Relaxed structures: P-4m2 Si3Ge(110) [diamond structure (100)] on P43212 SiO2(001)

2 cells of Si3Ge(110) on 1 of SiO2(001), with [1-1-1] along [100]; the film is strained by −2.8% and −3.3% in the plane and +2.8% along its normal. The learned potential PET-MAD placed the film on the substrate, for up to three pairs of terminations. DFT then relaxed up to 6 Å on each side of the interface, with the rest of the substrate held and the rest of the film rigid, and the same atoms of each slab alone.

The interface (Ge18H8O54Si81), relaxed in r2SCAN+rVV10:
161
Lattice="7.5179 0 0 0 7.5179 0 0 0 60.48" pbc="T T F"
O 5.362 2.46 7.366
O 1.408 6.568 7.673
O 4.327 6.55 7.688
Si 3.007 6.715 8.441
Si 6.203 2.048 8.542
Si 0.092 6.738 8.494
O 6.999 0.648 8.771
O 2.707 0.671 9.134
O 6.93 5.551 9.249
O 2.679 5.613 9.646
O 6.626 2.971 9.786
O 2.98 3.033 10.232
Si 6.444 4.473 10.39
Si 2.875 1.45 10.515
Si 3.311 4.554 10.664
O 4.925 4.738 10.821
O 4.233 0.964 11.267
O 1.582 1.106 11.424
O 7.46 4.637 11.614
O 2.582 4.826 12.091
O 6.636 0.861 12.207
Si 5.082 0.899 12.635
Si 0.655 0.649 12.651
Si 1.095 5.084 12.671
O 0.88 6.628 13.072
O 4.701 7.082 13.449
O 4.783 2.212 13.524
O 1.024 1.547 13.919
O 0.942 4.195 13.994
O 4.639 4.649 14.371
Si 1.319 2.858 14.806
Si 4.401 3.117 14.796
Si 4.659 6.199 14.786
O 2.869 2.878 15.221
O 3.323 6.575 15.598
O 5.971 6.494 15.673
O 5.306 2.735 16.068
O 0.436 2.817 16.143
O 0.89 6.638 16.52
Si 2.44 6.617 16.935
Si 6.876 6.876 16.945
Si 6.617 2.44 16.954
O 6.638 0.89 17.37
O 2.817 0.436 17.747
O 2.735 5.306 17.821
O 6.494 5.971 18.217
O 6.575 3.323 18.291
O 2.878 2.869 18.668
Si 2.858 1.319 19.084
Si 3.117 4.401 19.093
Si 6.199 4.659 19.103
O 4.649 4.639 19.519
O 4.195 0.942 19.895
O 1.547 1.024 19.97
O 7.082 4.701 20.44
O 2.212 4.783 20.365
O 6.628 0.88 20.817
Si 0.648 0.666 21.244
Si 5.082 1.091 21.231
Si 0.898 5.108 21.239
O 0.89 6.654 21.664
O 4.922 2.607 21.776
O 4.552 0.027 22.347
O 1.097 1.605 22.469
O 0.93 4.251 22.592
O 4.779 4.978 22.944
Si 4.595 3.388 23.15
Si 1.482 2.924 23.308
O 3.068 3.04 23.539
Si 4.825 6.481 23.542
O 6.328 6.796 24.079
O 5.61 2.83 24.276
O 0.738 2.825 24.727
O 3.763 6.567 24.765
O 1.225 7.112 25.149
Si 6.786 2.648 25.369
Si 7.143 7.138 25.444
Si 2.702 7.124 25.891
O 6.705 1.123 25.955
Si 3.182 1.852 26.446
O 6.653 3.821 26.473
Si 6.84 5.373 27.018
O 2.578 5.985 27.131
Si 1.351 5.664 28.249
Ge 1.802 1.822 28.409
Si 4.354 1.732 28.451
Ge 5.134 5.595 28.602
Si 4.839 3.587 29.741
Si 1.392 3.77 29.655
Si 1.205 7.476 29.726
Si 4.922 0.017 29.86
Ge 6.905 3.757 30.996
Si 3.084 3.736 31.248
Ge 3.026 7.407 31.23
Si 6.87 7.514 31.154
Si 6.833 1.884 32.535
Si 6.876 5.612 32.527
Si 3.103 1.83 32.579
Si 3.062 5.561 32.65
Ge 1.209 1.847 33.97
Si 4.97 1.847 33.99
Si 1.211 5.606 33.99
Ge 4.968 5.606 33.97
Si 1.246 3.744 35.385
Si 4.934 3.711 35.383
Si 1.175 7.47 35.383
Si 5.005 7.503 35.385
Si 3.09 3.726 36.801
Ge 6.848 3.727 36.78
Ge 3.089 7.486 36.78
Si 6.849 7.485 36.801
Si 6.814 1.832 38.194
Si 3.126 1.864 38.195
Si 3.055 5.591 38.194
Si 6.885 5.623 38.195
Ge 1.209 1.847 39.591
Si 4.97 1.847 39.612
Si 1.211 5.606 39.612
Ge 4.968 5.606 39.591
Si 1.246 3.744 41.006
Si 4.934 3.711 41.005
Si 1.175 7.47 41.005
Si 5.005 7.503 41.006
Si 3.09 3.726 42.422
Ge 6.848 3.727 42.402
Ge 3.089 7.486 42.402
Si 6.849 7.485 42.422
Si 6.814 1.832 43.816
Si 3.126 1.864 43.817
Si 3.055 5.591 43.816
Si 6.885 5.623 43.817
Ge 1.209 1.847 45.212
Si 4.97 1.847 45.233
Si 1.211 5.606 45.233
Ge 4.968 5.606 45.212
Si 1.231 3.746 46.622
Si 4.953 3.706 46.631
Si 1.194 7.465 46.631
Si 4.99 7.505 46.622
Si 3.086 3.725 48.019
Ge 6.86 3.725 48.038
Ge 3.101 7.484 48.038
Si 6.844 7.484 48.019
Si 6.854 1.812 49.432
Si 3.099 1.879 49.432
Si 3.095 5.571 49.432
Si 6.858 5.638 49.432
Ge 1.219 1.753 50.84
Si 4.977 1.89 50.783
Ge 4.978 5.512 50.84
Si 1.218 5.649 50.783
H 4.935 0.72 51.683
H 1.176 4.479 51.683
H 1.182 2.917 51.817
H 4.941 6.676 51.817
Si 5.013 3.658 52.241
Si 1.254 7.417 52.241
H 3.812 3.664 53.119
H 6.235 3.663 53.092
H 0.053 7.422 53.119
H 2.476 7.422 53.092

The strained slab of P-4m2 Si3Ge(110) [diamond structure (100)] alone (Ge18H8Si54), relaxed in r2SCAN+rVV10:
80
Lattice="7.5179 0 0 0 7.5179 0 0 0 40.32" pbc="T T F"
Si 7.111 5.715 6.745
Si 5.723 0.003 7.41
Ge 0.861 1.825 8.306
Ge 5.62 5.508 8.791
Si 0.692 5.671 8.811
Si 5.925 1.81 8.877
Si 1.105 3.636 9.934
Si 1.177 0.101 9.997
Si 4.96 3.602 10.042
Si 5.223 7.464 10.161
Ge 3.139 7.463 11.345
Si 3.008 3.679 11.357
Ge 6.858 3.681 11.509
Si 7.022 7.476 11.608
Si 3.147 1.828 12.817
Si 3.098 5.559 12.799
Si 6.854 1.823 12.936
Si 6.912 5.573 12.905
Ge 1.243 1.819 14.263
Si 5.004 1.819 14.283
Si 1.245 5.577 14.283
Ge 5.002 5.578 14.263
Si 1.281 3.715 15.678
Si 4.968 3.683 15.677
Si 1.209 7.442 15.677
Si 5.04 7.474 15.678
Si 3.124 3.698 17.094
Ge 6.882 3.698 17.074
Ge 3.123 7.457 17.074
Si 6.883 7.457 17.094
Si 3.16 1.836 18.489
Si 6.848 1.803 18.488
Si 3.089 5.562 18.488
Si 6.919 5.595 18.489
Ge 1.243 1.819 19.884
Si 5.004 1.819 19.905
Si 1.245 5.577 19.905
Ge 5.002 5.578 19.884
Si 1.281 3.715 21.299
Si 4.968 3.683 21.298
Si 1.209 7.442 21.298
Si 5.04 7.474 21.299
Si 3.124 3.698 22.716
Ge 6.882 3.698 22.695
Ge 3.123 7.457 22.695
Si 6.883 7.457 22.716
Si 3.16 1.836 24.11
Si 6.848 1.803 24.109
Si 3.089 5.562 24.109
Si 6.919 5.595 24.11
Ge 1.243 1.819 25.506
Si 5.004 1.819 25.526
Si 1.245 5.577 25.526
Ge 5.002 5.578 25.506
Si 1.265 3.718 26.916
Si 4.987 3.678 26.924
Si 1.229 7.437 26.924
Si 5.024 7.477 26.916
Si 3.12 3.697 28.313
Ge 6.894 3.697 28.332
Ge 3.135 7.456 28.332
Si 6.879 7.456 28.313
Si 6.888 1.783 29.725
Si 3.133 1.851 29.726
Si 3.129 5.542 29.725
Si 6.892 5.61 29.726
Ge 1.253 1.725 31.133
Si 5.011 1.861 31.076
Ge 5.012 5.484 31.133
Si 1.252 5.62 31.076
H 4.969 0.691 31.977
H 1.21 4.45 31.977
H 1.216 2.889 32.11
H 4.975 6.648 32.11
Si 5.048 3.63 32.534
Si 1.289 7.388 32.534
H 3.846 3.635 33.413
H 6.269 3.634 33.386
H 0.087 7.394 33.413
H 2.51 7.393 33.386

The interface (Ge18H8O54Si81), relaxed in r2SCAN+rVV10:
161
Lattice="7.5179 0 0 0 7.5179 0 0 0 60.48" pbc="T T F"
O 5.375 6.281 7.722
O 0.592 6.908 8.098
Si 6.454 6.85 8.637
Si 1.914 6.713 8.906
O 0.964 2.485 9.126
O 6.214 0.906 9.169
O 2.409 5.284 9.329
O 2.803 0.404 9.367
Si 7.017 2.239 9.462
O 6.081 3.348 10.125
O 6.764 6.007 10.05
O 3.204 2.929 10.342
Si 3.009 4.482 10.64
Si 2.874 1.401 10.673
Si 6.018 4.818 10.84
O 4.439 5.111 11.05
O 4.156 0.876 11.5
O 1.549 1.097 11.563
O 1.935 4.715 11.812
O 6.809 4.719 12.252
O 6.627 0.901 12.376
Si 0.643 0.648 12.829
Si 5.066 0.898 12.814
Si 0.752 5.071 12.851
O 0.88 6.628 13.254
O 4.701 7.082 13.631
O 4.783 2.212 13.706
O 1.024 1.547 14.101
O 0.942 4.195 14.176
O 4.639 4.649 14.553
Si 1.319 2.858 14.988
Si 4.401 3.117 14.978
Si 4.659 6.199 14.968
O 2.869 2.878 15.403
O 3.323 6.575 15.78
O 5.971 6.494 15.855
O 5.306 2.735 16.25
O 0.436 2.817 16.325
O 0.89 6.638 16.701
Si 6.617 2.44 17.136
Si 2.44 6.617 17.117
Si 6.876 6.876 17.127
O 6.638 0.89 17.552
O 2.817 0.436 17.929
O 2.735 5.306 18.003
O 6.494 5.971 18.399
O 6.575 3.323 18.473
O 2.878 2.869 18.85
Si 2.858 1.319 19.266
Si 3.117 4.401 19.275
Si 6.199 4.659 19.285
O 4.649 4.639 19.701
O 4.195 0.942 20.077
O 1.547 1.024 20.152
O 2.212 4.783 20.547
O 7.082 4.701 20.622
O 6.628 0.88 20.999
Si 0.651 0.677 21.434
Si 5.068 0.843 21.413
Si 0.903 5.106 21.422
O 0.943 6.662 21.802
O 4.605 7.025 22.215
O 4.75 2.115 22.333
O 1.033 1.608 22.706
O 0.917 4.253 22.782
O 4.888 4.557 23.091
Si 5.032 6.104 23.467
Si 1.35 2.934 23.592
Si 4.477 3.078 23.579
O 6.586 6.464 23.744
O 2.914 3.05 23.956
O 1.588 6.774 24.702
O 5.388 2.624 24.837
O 4.166 6.359 24.823
O 0.505 2.907 24.969
Si 0.004 6.75 25.016
O 7.047 0.649 25.632
Si 6.718 2.249 25.693
Si 2.905 6.95 25.65
O 3.177 1.052 25.852
O 7.315 5.51 26.049
Si 2.684 1.491 27.375
Si 6.431 5.356 27.42
Si 6.318 3.018 27.943
Ge 2.428 3.731 27.852
Si 2.451 6.665 28.017
Ge 5.878 7.452 28.148
Si 4.311 2.93 29.28
Si 0.443 6.655 29.323
Si 0.672 2.924 29.376
Si 4.209 6.638 29.59
Si 0.538 1.027 30.754
Ge 4.214 1.105 30.842
Si 4.294 4.715 30.841
Ge 0.5 4.797 30.811
Si 2.339 1.042 32.24
Si 6.171 1.087 32.182
Si 2.407 4.825 32.213
Si 6.144 4.781 32.237
Ge 2.385 2.935 33.616
Si 6.144 2.933 33.637
Si 2.385 6.692 33.637
Ge 6.144 6.694 33.616
Si 0.488 2.898 35.031
Si 4.28 2.969 35.03
Si 0.521 6.728 35.03
Si 4.247 6.657 35.031
Si 0.506 1.054 36.447
Ge 4.264 1.056 36.427
Ge 0.505 4.815 36.427
Si 4.265 4.813 36.447
Si 2.368 1.018 37.842
Si 6.159 1.09 37.841
Si 2.401 4.849 37.841
Si 6.127 4.777 37.842
Ge 2.385 2.935 39.238
Ge 6.144 6.694 39.238
Si 6.144 2.933 39.258
Si 2.385 6.692 39.258
Si 0.488 2.898 40.653
Si 4.28 2.969 40.652
Si 0.521 6.728 40.652
Si 4.247 6.657 40.653
Ge 4.264 1.056 42.048
Ge 0.505 4.815 42.048
Si 0.506 1.054 42.069
Si 4.265 4.813 42.069
Si 2.368 1.018 43.463
Si 6.159 1.09 43.462
Si 2.401 4.849 43.462
Si 6.127 4.777 43.463
Ge 2.385 2.935 44.859
Si 6.144 2.933 44.88
Si 2.385 6.692 44.88
Ge 6.144 6.694 44.859
Si 0.486 2.913 46.269
Si 4.285 2.95 46.277
Si 0.526 6.709 46.277
Si 4.245 6.672 46.269
Ge 4.266 1.044 47.685
Si 0.507 1.059 47.666
Ge 0.507 4.803 47.685
Si 4.266 4.818 47.666
Si 2.353 1.046 49.079
Si 6.179 1.05 49.079
Si 2.421 4.809 49.079
Si 6.112 4.805 49.079
Si 6.101 2.927 50.43
Si 2.342 6.686 50.43
Ge 2.479 2.926 50.487
Ge 6.238 6.685 50.487
H 7.271 2.969 51.33
H 3.513 6.728 51.33
H 1.315 2.962 51.464
H 5.074 6.721 51.464
Si 4.333 2.89 51.888
Si 0.574 6.649 51.888
H 4.328 1.668 52.739
H 0.569 5.427 52.739
H 0.569 0.333 52.766
H 4.328 4.092 52.766
